Relaxed point defects in Al4O4C (Cmc21)

Each is one defect in a periodic cell, named by the atoms that it adds and removes. Nearby atoms may have rearranged, and its site needn't be the most stable one. Unless it was free, the lattice is the bulk crystal's, which may come from another functional.

One interstitial C atom (Al32C9O32, charge +2), loosely relaxed in r2SCAN:
73
Lattice="5.7378 8.5386 0 5.7378 -8.5386 0 5.7378 0 -9.0947" pbc="T T T"
Al 13.038 -5.659 -9.054
Al 7.077 -1.405 -9.059
Al 10.142 -1.404 -9.057
Al 9.916 2.88 -9.054
Al 9.933 -5.636 -9.014
Al 12.715 -1.557 -8.967
Al 15.98 -1.558 -8.966
Al 13.021 2.902 -9.014
O 8.608 -4.688 -8.294
O 5.752 -0.558 -8.201
O 11.468 -0.557 -8.202
O 8.608 3.799 -8.245
C 11.483 -5.923 -7.995
C 8.609 -1.645 -8.01
C 14.347 -1.65 -8.011
C 11.471 2.616 -7.995
Al 8.609 -3.359 -7.156
Al 5.71 0.861 -7.203
Al 11.507 0.862 -7.203
Al 8.609 5.138 -7.131
Al 8.609 -0.528 -6.452
Al 11.452 -4.742 -6.437
Al 14.346 -0.491 -6.426
Al 11.503 3.798 -6.438
O 7.209 0.582 -6.165
O 10.01 0.582 -6.164
O 7.153 -3.656 -6.118
O 10.064 -3.657 -6.118
O 4.288 0.574 -6.096
O 12.929 0.576 -6.095
O 7.14 4.852 -6.103
O 10.077 4.854 -6.102
O 8.609 -1.596 -4.983
O 5.664 2.663 -5.011
O 11.552 2.664 -5.012
O 8.607 6.919 -5.027
Al 6.897 1.45 -4.698
Al 10.32 1.45 -4.696
Al 7.3 -2.828 -4.51
Al 9.916 -2.829 -4.51
Al 4.383 1.42 -4.491
Al 12.833 1.42 -4.49
Al 7.276 5.751 -4.537
Al 9.941 5.753 -4.537
C 8.608 2.106 -3.929
O 8.608 -3.746 -3.705
O 5.797 0.565 -3.668
O 11.421 0.564 -3.667
O 8.609 4.888 -3.685
C 5.74 -2.568 -3.45
C 11.477 -2.569 -3.45
C 8.608 -6.865 -3.417
C 8.611 1.273 -2.997
Al 8.609 -5.106 -2.603
Al 5.729 -0.841 -2.591
Al 11.489 -0.842 -2.59
Al 8.609 3.721 -2.468
Al 5.767 -3.734 -1.878
Al 5.713 4.805 -1.878
Al 2.871 0.541 -1.833
O 4.356 -4.864 -1.574
O 7.151 -4.815 -1.56
O 1.463 -0.547 -1.553
O 4.28 -0.546 -1.551
O 4.328 3.724 -1.559
O 7.123 3.674 -1.574
O 7.135 -0.668 -1.454
O 10.082 -0.669 -1.453
Al 8.609 0.226 -1.317
O 5.666 -2.687 -0.406
O 2.871 1.676 -0.43
O 5.815 5.849 -0.405
O 8.609 1.666 -0.323

One interstitial C atom (Al32C9O32, charge +4), loosely relaxed in r2SCAN:
73
Lattice="5.7378 8.5386 0 5.7378 -8.5386 0 5.7378 0 -9.0947" pbc="T T T"
Al 9.952 -5.639 -8.954
Al 13.021 -5.628 -8.951
Al 10.152 -1.376 -8.959
Al 7.156 -1.261 -8.961
Al 13.059 2.829 -8.986
Al 9.912 2.859 -8.995
Al 12.744 -1.369 -8.949
Al 15.669 -1.063 -8.9
O 8.601 -4.714 -8.238
O 5.718 -0.56 -8.214
O 11.446 -0.457 -8.161
O 8.63 3.858 -8.246
C 11.481 2.672 -7.957
C 8.61 -1.655 -7.896
C 14.275 -1.624 -7.864
C 11.486 -5.935 -7.831
Al 8.589 -3.405 -7.079
Al 5.746 0.83 -7.081
Al 11.462 0.933 -7.122
Al 8.633 5.154 -7.079
Al 11.477 3.804 -6.353
Al 11.481 -4.75 -6.29
Al 8.627 -0.508 -6.333
Al 14.298 -0.486 -6.297
O 9.971 0.641 -6.11
O 12.948 0.651 -6.093
O 7.164 -3.677 -5.999
O 10.079 -3.68 -5.987
O 4.329 0.524 -5.983
O 7.133 0.502 -5.976
O 7.147 4.858 -5.989
O 10.066 4.888 -6.013
O 8.643 -1.602 -4.883
O 11.459 2.67 -4.935
O 8.58 6.942 -4.866
O 5.742 2.782 -4.598
Al 4.32 1.381 -4.45
Al 7.14 1.369 -4.454
Al 10.16 1.459 -4.535
Al 12.77 1.477 -4.518
Al 9.833 -2.851 -4.439
Al 7.277 -2.802 -4.417
Al 7.397 5.683 -4.444
Al 9.951 5.74 -4.419
O 11.465 0.468 -3.789
O 8.603 -3.718 -3.555
O 8.626 4.81 -3.561
C 8.543 -6.874 -3.403
C 5.744 -2.472 -3.364
C 8.659 1.651 -3.414
C 11.489 -2.562 -3.301
O 5.73 0.867 -3.285
Al 5.74 2.717 -2.619
Al 8.726 3.375 -2.562
Al 8.5 -5.147 -2.549
Al 11.465 -0.558 -2.463
Al 5.723 -0.794 -2.425
C 5.852 5.701 -2.035
Al 5.737 -3.681 -1.787
Al 2.866 0.591 -1.775
Al 8.581 0.581 -1.799
O 4.393 3.337 -1.686
O 7.109 3.286 -1.682
O 4.368 -4.826 -1.477
O 7.115 -4.807 -1.469
O 1.436 -0.485 -1.474
O 10.005 -0.526 -1.489
O 4.24 -0.501 -1.449
O 7.201 -0.489 -1.438
O 5.96 5.737 -0.834
O 5.721 -2.561 -0.376
O 8.702 1.619 -0.32
O 2.81 1.667 -0.332

One interstitial C atom (Al32C9O32, charge -2), loosely relaxed in r2SCAN:
73
Lattice="5.7378 8.5386 0 5.7378 -8.5386 0 5.7378 0 -9.0947" pbc="T T T"
Al 10.216 3.554 -9.078
Al 9.975 -5.672 -9.041
Al 13.114 -5.686 -9.031
Al 15.789 -1.454 -8.999
Al 10.114 -1.346 -9.031
Al 12.723 -1.333 -9.007
Al 13.073 2.898 -9.038
Al 6.936 -1.618 -8.876
O 8.635 3.879 -8.284
O 8.682 -4.757 -8.239
O 5.654 -0.497 -8.243
O 11.413 -0.425 -8.24
C 11.525 -5.921 -7.973
C 11.508 2.628 -8.012
O 12.021 5.382 -7.989
C 8.626 -1.63 -7.942
C 14.227 -1.577 -7.923
Al 5.724 0.856 -7.153
Al 11.41 0.947 -7.152
Al 8.573 -3.391 -7.139
Al 8.598 5.205 -7.136
Al 11.571 3.958 -6.578
Al 11.48 -4.787 -6.389
Al 8.601 -0.527 -6.372
Al 14.285 -0.471 -6.36
O 9.98 -7.939 -6.096
O 10.086 -3.695 -6.088
O 7.161 0.533 -6.067
O 9.977 0.585 -6.086
O 12.865 0.579 -6.082
O 7.166 4.817 -6.069
O 10.067 4.886 -6.099
O 7.315 -3.826 -5.901
O 5.715 2.615 -4.966
O 11.425 2.643 -5.031
O 8.621 6.896 -4.961
O 8.628 -1.648 -4.925
Al 9.937 -2.88 -4.48
Al 4.382 1.413 -4.481
Al 7.017 1.398 -4.483
Al 10.146 1.439 -4.513
Al 12.714 1.447 -4.509
Al 7.323 5.683 -4.484
Al 9.951 5.684 -4.5
Al 7.348 -2.88 -4.403
O 5.698 0.503 -3.674
O 8.646 4.767 -3.685
O 8.659 -3.761 -3.584
O 11.427 0.516 -3.641
C 8.534 -6.937 -3.462
C 11.504 -2.599 -3.452
C 8.59 1.654 -3.45
C 5.754 -2.58 -3.421
Al 8.6 -5.221 -2.58
Al 5.694 -0.846 -2.563
Al 8.67 3.385 -2.608
Al 11.454 -0.882 -2.547
Al 5.809 4.718 -1.919
Al 5.767 -3.717 -1.828
Al 2.759 0.478 -1.808
Al 8.597 0.526 -1.845
O 4.427 3.526 -1.779
O 4.39 -4.849 -1.564
O 4.213 -0.584 -1.565
O 7.235 3.66 -1.59
O 7.171 -4.781 -1.53
O 1.403 -0.693 -1.467
O 9.953 -0.612 -1.546
O 7.155 -0.511 -1.527
O 2.727 1.625 -0.498
O 5.708 -2.559 -0.435
O 8.664 1.668 -0.44
C 5.415 5.466 -0.151

One interstitial C atom (Al32C9O32, charge -4), loosely relaxed in r2SCAN:
73
Lattice="5.7378 8.5386 0 5.7378 -8.5386 0 5.7378 0 -9.0947" pbc="T T T"
Al 7.2 -0.958 -9.084
Al 10.135 -1.457 -9.02
Al 12.794 -1.464 -8.995
Al 15.956 -1.437 -8.997
Al 9.859 2.659 -9.017
Al 12.953 2.905 -8.972
Al 9.831 -5.631 -8.928
C 8.319 1.057 -8.877
Al 12.982 -5.87 -8.835
O 11.486 -0.514 -8.238
O 5.668 -0.374 -8.22
O 8.519 -4.737 -8.138
O 8.551 3.661 -8.073
C 8.599 -1.704 -7.943
C 14.362 -1.703 -7.932
C 11.458 2.627 -7.893
C 11.331 -5.843 -7.848
Al 8.552 0.124 -7.167
Al 11.456 0.866 -7.152
Al 5.661 0.94 -7.087
Al 8.584 5.071 -7.088
Al 8.547 -3.345 -7.014
Al 11.396 -4.787 -6.255
Al 14.322 -0.566 -6.328
Al 11.451 3.711 -6.31
O 9.959 0.64 -6.155
O 12.87 0.477 -6.073
O 7.156 0.657 -6.099
O 7.113 -3.764 -5.969
O 10.009 -3.71 -5.971
O 4.229 0.534 -6.031
O 7.109 4.819 -6.006
O 10.044 4.806 -6.012
O 5.691 2.563 -4.863
O 11.369 2.56 -4.914
O 8.611 6.822 -4.919
O 8.544 -1.749 -4.675
Al 7.001 1.312 -4.456
Al 10.051 1.32 -4.508
Al 12.682 1.338 -4.461
Al 4.353 1.349 -4.378
Al 7.273 5.649 -4.405
Al 9.916 5.606 -4.398
Al 7.333 -2.99 -4.333
Al 9.845 -2.897 -4.344
O 5.709 0.332 -3.717
O 11.34 0.39 -3.732
O 8.629 -3.973 -3.564
O 8.581 4.717 -3.613
C 8.474 -6.942 -3.471
C 11.457 -2.661 -3.378
C 8.541 1.647 -3.384
C 5.737 -2.764 -3.333
Al 5.739 -0.989 -2.563
Al 11.473 -0.913 -2.565
Al 8.547 3.372 -2.497
Al 8.811 -5.29 -2.37
Al 8.58 0.501 -1.8
Al 5.8 -3.887 -1.727
O 1.51 -0.578 -1.74
Al 3.046 0.612 -1.698
Al 5.696 4.897 -1.68
O 4.276 -0.791 -1.581
O 4.349 1.965 -1.566
O 4.287 -4.865 -1.462
O 7.204 -0.628 -1.512
O 9.996 -0.559 -1.504
O 7.088 3.729 -1.475
O 7.158 -5.008 -1.39
O 4.136 4.266 -1.187
O 5.781 -2.69 -0.35
O 8.538 1.684 -0.396
O 5.895 6.121 -0.398

One interstitial C atom (Al32C9O32, charge +1, atomic moments summing to 0.5 μB), relaxed in r2SCAN:
73
Lattice="5.7378 8.5386 0 5.7378 -8.5386 0 5.7378 0 -9.0947" pbc="T T T"
Al 7.067 -1.394 -9.05
Al 10.15 -1.396 -9.052
Al 9.929 -5.65 -9.031
Al 13.037 -5.666 -9.05
Al 12.744 -1.542 -8.973
Al 15.949 -1.541 -8.973
Al 9.917 2.874 -9.049
Al 13.026 2.888 -9.031
O 8.608 -4.694 -8.293
O 5.736 -0.545 -8.207
O 11.481 -0.546 -8.209
O 8.608 3.769 -8.218
C 11.477 -5.928 -7.998
C 14.347 -1.71 -7.981
C 8.609 -1.615 -7.998
C 11.477 2.609 -7.997
Al 8.608 -3.346 -7.169
Al 5.713 0.858 -7.177
Al 11.504 0.857 -7.178
Al 8.608 5.101 -7.093
Al 11.443 -4.751 -6.431
Al 8.609 -0.495 -6.416
Al 14.347 -0.525 -6.43
Al 11.512 3.787 -6.43
O 7.149 -3.64 -6.133
O 10.068 -3.639 -6.133
O 4.275 0.55 -6.102
O 7.185 0.582 -6.127
O 10.034 0.581 -6.126
O 12.943 0.551 -6.103
O 7.14 4.825 -6.062
O 10.078 4.825 -6.063
O 8.609 -1.606 -4.977
O 5.598 2.654 -5.027
O 11.619 2.652 -5.027
O 8.609 6.909 -5.014
Al 6.917 1.518 -4.645
Al 10.3 1.516 -4.643
Al 7.302 -2.832 -4.514
Al 9.915 -2.833 -4.514
Al 4.378 1.395 -4.499
Al 12.841 1.393 -4.498
Al 7.28 5.743 -4.503
Al 9.938 5.743 -4.504
C 8.608 2.207 -4.072
O 8.608 -3.771 -3.723
O 5.78 0.571 -3.672
O 11.439 0.57 -3.672
O 8.609 4.945 -3.601
C 8.609 -6.88 -3.415
C 5.753 -2.566 -3.443
C 11.464 -2.567 -3.442
C 8.612 1.318 -3.084
Al 8.609 -5.12 -2.605
Al 5.752 -0.828 -2.592
Al 11.466 -0.829 -2.592
Al 8.609 3.625 -2.529
Al 5.756 -3.734 -1.869
Al 5.724 4.805 -1.868
Al 2.871 0.529 -1.837
O 4.351 -4.871 -1.582
O 7.154 -4.811 -1.553
O 1.453 -0.547 -1.551
O 4.29 -0.546 -1.551
O 4.326 3.728 -1.553
O 7.128 3.667 -1.582
O 7.162 -0.672 -1.456
O 10.056 -0.672 -1.456
Al 8.609 0.305 -1.486
O 5.674 -2.678 -0.4
O 2.871 1.671 -0.438
O 5.807 5.861 -0.398
O 8.609 1.656 -0.345

One interstitial C atom (Al32C9O32, charge +3, atomic moments summing to 0.7 μB), loosely relaxed in r2SCAN:
73
Lattice="5.7378 8.5386 0 5.7378 -8.5386 0 5.7378 0 -9.0947" pbc="T T T"
Al 10.173 -1.38 -8.973
Al 12.781 -1.38 -8.972
Al 7.149 -1.28 -9
Al 15.806 -1.279 -8.999
Al 9.898 2.82 -8.974
Al 13.051 2.819 -8.973
Al 9.931 -5.657 -8.922
Al 13.02 -5.658 -8.924
O 8.589 -4.721 -8.207
O 5.74 -0.566 -8.201
O 11.477 -0.468 -8.176
O 8.622 3.817 -8.206
C 8.614 -1.648 -7.915
C 14.341 -1.648 -7.914
C 11.474 2.654 -7.949
C 11.476 -5.921 -7.807
Al 8.587 -3.389 -7.079
Al 5.739 0.83 -7.08
Al 11.476 0.909 -7.118
Al 8.625 5.149 -7.078
Al 11.476 3.788 -6.356
Al 11.475 -4.732 -6.264
Al 8.603 -0.481 -6.347
Al 14.35 -0.481 -6.347
O 9.996 0.61 -6.097
O 12.96 0.613 -6.099
O 7.155 -3.68 -6.011
O 10.074 -3.655 -5.984
O 4.312 0.589 -5.997
O 7.168 0.591 -5.999
O 7.137 4.884 -5.984
O 10.056 4.856 -6.01
O 11.478 2.651 -4.955
O 8.589 -1.597 -4.9
O 8.622 6.941 -4.901
Al 10.169 1.448 -4.522
Al 12.788 1.449 -4.523
Al 7.268 -2.837 -4.416
Al 9.832 -2.79 -4.448
Al 4.37 1.344 -4.377
Al 7.113 1.34 -4.377
O 5.737 2.877 -4.419
Al 9.939 5.698 -4.414
Al 7.377 5.75 -4.448
O 11.479 0.5 -3.762
O 8.629 -3.723 -3.561
O 5.74 0.544 -3.57
O 8.576 4.814 -3.557
C 8.546 -6.883 -3.398
C 8.674 1.653 -3.398
C 5.735 -2.588 -3.347
C 11.473 -2.448 -3.317
Al 8.468 -5.165 -2.558
Al 8.745 3.371 -2.558
Al 5.737 3.488 -2.608
Al 5.739 -0.861 -2.489
Al 11.477 -0.582 -2.473
C 5.74 5.528 -2.054
Al 5.736 -3.723 -1.757
Al 2.896 0.579 -1.778
Al 8.583 0.579 -1.776
O 7.165 3.342 -1.633
O 4.308 3.354 -1.632
O 1.465 -0.488 -1.498
O 4.271 -0.526 -1.474
O 7.208 -0.527 -1.475
O 10.015 -0.486 -1.497
O 4.361 -4.84 -1.443
O 7.11 -4.843 -1.446
O 5.74 5.952 -0.828
O 5.739 -2.582 -0.364
O 2.807 1.625 -0.303
O 8.668 1.625 -0.301

One interstitial C atom (Al32C9O32, charge -1, atomic moments summing to 0.5 μB), loosely relaxed in r2SCAN:
73
Lattice="5.7378 8.5386 0 5.7378 -8.5386 0 5.7378 0 -9.0947" pbc="T T T"
Al 9.922 2.874 -9.081
Al 9.895 -5.663 -9.016
Al 13.023 -5.672 -9.034
Al 10.188 -1.359 -8.994
Al 12.796 -1.358 -9.021
Al 15.869 -1.341 -8.98
Al 12.962 3.173 -9.02
Al 7.092 -1.465 -8.89
O 12.334 5.308 -8.705
O 8.605 3.829 -8.299
O 8.666 -4.712 -8.182
O 11.501 -0.443 -8.228
O 5.762 -0.517 -8.137
C 11.471 -5.935 -7.971
C 11.448 2.628 -7.972
C 8.702 -1.564 -7.887
C 14.308 -1.608 -7.933
Al 8.618 5.161 -7.157
Al 8.585 -3.334 -7.118
Al 5.751 0.878 -7.094
Al 11.476 0.908 -7.13
Al 11.457 -4.781 -6.387
Al 14.329 -0.495 -6.362
Al 11.478 3.766 -6.392
Al 8.636 -0.475 -6.328
O 10.056 -3.697 -6.077
O 4.274 0.578 -6.061
O 12.919 0.573 -6.071
O 7.156 4.816 -6.102
O 10.067 4.853 -6.088
O 7.159 -3.71 -6.029
O 7.212 0.602 -6.044
O 10.042 0.59 -6.04
O 5.713 2.625 -4.953
O 8.605 6.891 -4.963
O 8.585 -1.64 -4.926
O 11.478 2.614 -4.949
Al 7.285 -2.859 -4.453
Al 9.896 -2.853 -4.498
Al 4.407 1.401 -4.456
Al 7.043 1.434 -4.452
Al 12.756 1.366 -4.47
Al 7.293 5.678 -4.508
Al 9.916 5.686 -4.486
Al 10.172 1.409 -4.443
O 8.599 -3.785 -3.656
O 8.608 4.768 -3.69
O 5.734 0.514 -3.65
O 11.462 0.479 -3.614
C 11.46 -2.59 -3.491
C 8.562 -6.956 -3.428
C 5.724 -2.586 -3.414
C 8.61 1.674 -3.425
Al 8.536 -5.21 -2.63
Al 5.734 -0.849 -2.555
Al 8.612 3.405 -2.585
Al 11.454 -0.905 -2.499
Al 5.631 4.632 -2.04
Al 5.725 -3.724 -1.824
Al 2.83 0.485 -1.797
Al 8.582 0.595 -1.797
O 4.318 3.444 -1.704
O 7.104 3.661 -1.664
O 7.11 -4.85 -1.556
O 4.319 -4.799 -1.525
O 1.453 -0.639 -1.454
O 4.273 -0.556 -1.517
O 7.203 -0.539 -1.533
O 9.996 -0.479 -1.485
O 5.755 -2.577 -0.419
O 2.826 1.646 -0.406
O 8.549 1.768 -0.43
C 5.502 5.681 -0.434

One interstitial C atom (Al32C9O32, charge -3, atomic moments summing to 0.5 μB), loosely relaxed in r2SCAN:
73
Lattice="5.7378 8.5386 0 5.7378 -8.5386 0 5.7378 0 -9.0947" pbc="T T T"
Al 7.171 -1.093 -9.08
Al 10.141 -1.489 -9.007
Al 12.79 -1.441 -8.999
Al 15.95 -1.445 -9.015
Al 13.019 2.912 -8.981
Al 10.039 3.062 -9.028
Al 9.877 -5.644 -8.941
Al 12.984 -5.86 -8.843
C 8.001 0.902 -8.814
O 11.469 -0.494 -8.244
O 5.664 -0.412 -8.217
O 8.569 -4.754 -8.139
O 8.604 3.659 -8.121
C 14.358 -1.721 -7.952
C 8.612 -1.759 -7.939
C 11.513 2.675 -7.898
C 11.357 -5.852 -7.838
Al 11.455 0.894 -7.169
Al 8.504 0.005 -7.081
Al 5.675 0.917 -7.096
Al 8.582 5.07 -7.086
Al 8.578 -3.385 -6.998
Al 14.321 -0.563 -6.358
Al 11.484 3.739 -6.296
Al 11.408 -4.806 -6.246
O 9.94 0.673 -6.198
O 12.881 0.504 -6.1
O 7.122 0.59 -6.051
O 7.137 -3.751 -5.954
O 10.02 -3.743 -5.953
O 4.228 0.53 -6.043
O 7.129 4.791 -6.02
O 10.053 4.805 -6.029
O 8.617 6.824 -4.951
O 5.691 2.559 -4.854
O 11.39 2.566 -4.933
O 8.579 -1.739 -4.686
Al 10.061 1.331 -4.534
Al 12.709 1.354 -4.478
Al 4.346 1.342 -4.41
Al 6.996 1.311 -4.434
Al 9.93 5.625 -4.415
Al 7.291 5.652 -4.436
Al 7.337 -2.947 -4.329
Al 9.85 -2.921 -4.342
O 11.36 0.406 -3.759
O 5.685 0.386 -3.651
O 8.599 4.73 -3.627
O 8.605 -3.957 -3.542
C 8.498 -6.946 -3.449
C 11.477 -2.648 -3.424
C 8.559 1.642 -3.395
C 5.735 -2.723 -3.332
Al 11.452 -0.91 -2.62
Al 5.703 -0.96 -2.531
Al 8.591 3.371 -2.527
Al 8.75 -5.29 -2.35
Al 8.59 0.496 -1.812
Al 5.805 4.943 -1.751
O 7.227 7.855 -1.76
Al 5.802 -3.862 -1.738
Al 2.887 0.548 -1.681
O 4.317 -4.871 -1.476
O 4.241 -0.743 -1.532
O 7.191 -0.601 -1.508
O 10 -0.585 -1.528
O 7.128 3.722 -1.496
O 7.169 -4.973 -1.375
O 4.253 4.279 -1.299
O 3.938 1.956 -1.207
O 5.784 -2.675 -0.356
O 8.572 1.676 -0.403
O 5.893 6.066 -0.37

One interstitial Al atom (Al33C8O32, charge +3), loosely relaxed in r2SCAN:
73
Lattice="5.7378 8.5386 0 5.7378 -8.5386 0 5.7378 0 -9.0947" pbc="T T T"
Al 9.947 -5.639 -9.028
Al 13.028 -5.637 -9.011
Al 7.035 -1.414 -9.023
Al 10.131 -1.365 -8.996
Al 15.898 -1.421 -9.017
Al 12.831 -1.346 -8.986
Al 9.918 2.846 -9.011
Al 13.044 2.858 -9.023
O 8.627 -4.743 -8.248
O 5.739 -0.502 -8.188
O 8.613 3.766 -8.193
O 11.466 -0.575 -8.133
C 8.592 -1.67 -7.957
C 11.478 2.531 -7.994
C 11.482 -5.905 -7.927
C 14.353 -1.679 -7.948
Al 5.674 0.881 -7.152
Al 8.605 -3.417 -7.149
Al 11.497 0.835 -7.1
Al 8.592 5.123 -7.105
Al 11.431 3.676 -6.451
Al 8.682 -0.534 -6.43
Al 14.33 -0.542 -6.373
Al 11.448 -4.75 -6.349
O 7.146 -3.836 -6.145
O 12.958 0.57 -6.062
O 10.076 4.807 -6.082
O 10.036 -3.65 -6.046
O 4.335 0.464 -6.006
O 10.005 0.567 -6.037
O 7.144 4.811 -6.026
O 7.091 0.362 -5.903
O 8.595 6.881 -4.96
O 8.33 -1.661 -4.926
O 5.692 2.611 -4.921
O 11.509 2.656 -4.934
Al 6.629 -0.945 -4.678
Al 7.283 -3.33 -4.495
Al 4.407 1.375 -4.455
Al 12.807 1.394 -4.466
Al 9.873 5.672 -4.531
Al 9.919 -2.885 -4.421
Al 10.192 1.45 -4.45
Al 7.08 1.645 -4.393
Al 7.282 5.696 -4.443
O 5.854 0.363 -3.684
O 8.664 -3.877 -3.645
C 5.814 -2.45 -3.605
O 11.479 0.521 -3.647
O 8.633 4.811 -3.619
C 8.621 -6.901 -3.407
C 11.46 -2.589 -3.397
C 8.641 1.719 -3.399
Al 11.469 -0.849 -2.556
Al 8.666 -5.208 -2.49
Al 8.624 3.456 -2.519
Al 5.72 -0.896 -2.275
Al 5.772 -3.73 -1.887
Al 2.803 0.534 -1.82
Al 8.662 0.57 -1.803
Al 5.742 4.802 -1.8
O 4.383 -4.77 -1.539
O 7.156 -4.781 -1.543
O 1.445 -0.572 -1.512
O 10.016 -0.557 -1.514
O 4.224 -0.488 -1.471
O 7.232 -0.456 -1.466
O 4.365 3.692 -1.498
O 7.15 3.717 -1.519
O 5.744 -2.401 -0.693
O 2.822 1.703 -0.449
O 8.664 1.705 -0.426
O 5.737 5.922 -0.386

One interstitial Al atom (Al33C8O32, charge +2, atomic moments summing to 0.5 μB), relaxed in r2SCAN:
73
Lattice="5.7378 8.5386 0 5.7378 -8.5386 0 5.7378 0 -9.0947" pbc="T T T"
Al 9.939 -5.626 -9.031
Al 13.04 -5.625 -9.029
Al 7.063 -1.419 -9.02
Al 10.161 -1.379 -8.976
Al 12.816 -1.379 -8.977
Al 15.913 -1.418 -9.019
Al 9.93 2.851 -9.004
Al 13.048 2.852 -9.003
O 8.625 -4.759 -8.212
O 5.751 -0.462 -8.233
O 8.618 3.78 -8.21
O 11.489 -0.544 -8.125
C 11.489 -5.868 -7.95
C 11.488 2.563 -7.966
C 8.605 -1.676 -7.944
C 14.371 -1.677 -7.945
Al 5.748 0.938 -7.227
Al 8.619 -3.422 -7.103
Al 11.49 0.857 -7.082
Al 8.622 5.117 -7.101
Al 11.489 -4.749 -6.353
Al 8.659 -0.573 -6.361
Al 14.321 -0.574 -6.361
Al 11.49 3.695 -6.389
O 7.18 -3.8 -6.061
O 9.991 0.575 -6.053
O 12.988 0.575 -6.054
O 10.062 4.739 -6.061
O 10.076 -3.706 -6.044
O 4.427 0.403 -5.958
O 7.073 0.401 -5.957
O 7.165 4.831 -6.042
Al 5.756 -0.841 -5.167
O 8.612 -1.685 -4.943
O 5.749 2.608 -4.932
O 11.489 2.6 -4.941
O 8.626 6.855 -4.943
Al 7.34 -2.959 -4.497
Al 10.179 1.407 -4.451
Al 12.798 1.406 -4.452
Al 9.898 5.583 -4.498
Al 9.944 -2.871 -4.436
Al 4.403 1.503 -4.425
Al 7.097 1.507 -4.425
Al 7.296 5.669 -4.436
O 5.752 0.38 -3.743
O 11.488 0.488 -3.654
O 8.627 -3.788 -3.633
O 8.613 4.753 -3.631
C 5.751 -2.482 -3.496
C 8.609 -6.863 -3.389
C 11.489 -2.618 -3.387
C 8.629 1.678 -3.39
Al 11.488 -0.876 -2.558
Al 8.628 -5.13 -2.521
Al 8.613 3.411 -2.521
Al 5.751 -0.862 -2.385
Al 5.752 -3.712 -1.853
Al 2.846 0.536 -1.802
Al 8.656 0.538 -1.802
Al 5.751 4.786 -1.797
O 4.363 -4.787 -1.534
O 7.141 -4.787 -1.534
O 1.475 -0.575 -1.519
O 10.026 -0.575 -1.518
O 4.281 -0.492 -1.464
O 7.222 -0.491 -1.465
O 4.351 3.695 -1.503
O 7.152 3.696 -1.503
O 5.751 -2.51 -0.519
O 2.837 1.689 -0.418
O 8.665 1.689 -0.417
O 5.75 5.925 -0.387

O in place of one C atom (Al32C7O33, charge +1, atomic moments summing to 0.4 μB), loosely relaxed in r2SCAN:
72
Lattice="5.7378 8.5386 0 5.7378 -8.5386 0 5.7378 0 -9.0947" pbc="T T T"
Al 7.054 -1.376 -9.02
Al 10.163 -1.401 -9.021
Al 12.788 -1.401 -9.021
Al 15.898 -1.375 -9.02
Al 9.869 2.857 -8.977
Al 13.082 2.858 -8.976
O 8.767 -4.866 -8.157
O 11.475 -0.493 -8.205
O 5.738 -0.382 -8.244
O 8.446 3.671 -8.156
C 8.602 -1.684 -7.966
C 14.349 -1.684 -7.967
C 11.475 2.62 -7.968
O 11.476 -5.863 -7.702
Al 8.619 -3.433 -7.13
Al 11.476 0.875 -7.112
Al 8.594 5.105 -7.13
Al 5.738 0.84 -7.023
Al 8.629 -0.53 -6.388
Al 14.322 -0.529 -6.388
Al 11.476 3.743 -6.373
Al 11.476 -4.708 -6.203
O 9.986 -7.932 -6.097
O 7.159 -3.721 -6.086
O 7.228 0.607 -6.097
O 10.011 0.571 -6.072
O 12.94 0.572 -6.072
O 10.055 4.818 -6.087
O 10.069 -3.684 -6.047
O 7.146 4.855 -6.046
O 8.595 -1.643 -4.96
O 5.738 2.563 -4.989
O 11.475 2.612 -4.958
O 8.619 6.896 -4.961
Al 7.291 -2.87 -4.485
Al 4.407 1.389 -4.45
Al 7.069 1.388 -4.45
Al 10.166 1.411 -4.466
Al 12.785 1.411 -4.466
Al 9.924 5.67 -4.487
Al 9.907 -2.822 -4.435
Al 7.306 5.717 -4.435
O 8.605 -3.757 -3.656
O 5.738 0.474 -3.689
O 11.476 0.483 -3.673
O 8.61 4.783 -3.656
C 8.605 -6.855 -3.404
C 5.738 -2.597 -3.437
C 11.476 -2.62 -3.39
C 8.609 1.684 -3.404
Al 8.613 -5.111 -2.553
Al 5.737 -0.872 -2.568
Al 11.475 -0.864 -2.56
Al 8.6 3.429 -2.554
Al 5.738 -3.715 -1.848
Al 2.867 0.512 -1.839
Al 8.608 0.513 -1.839
Al 5.738 4.797 -1.77
O 4.331 -4.789 -1.515
O 7.144 -4.789 -1.514
O 1.473 -0.578 -1.537
O 4.279 -0.56 -1.527
O 7.196 -0.56 -1.527
O 10.002 -0.578 -1.537
O 4.306 3.731 -1.465
O 7.17 3.732 -1.465
O 5.738 -2.616 -0.401
O 2.839 1.628 -0.402
O 8.635 1.629 -0.402
O 5.738 5.965 -0.376
Al 4.274 -5.773 -0.011
Al 7.202 -5.773 -0.01
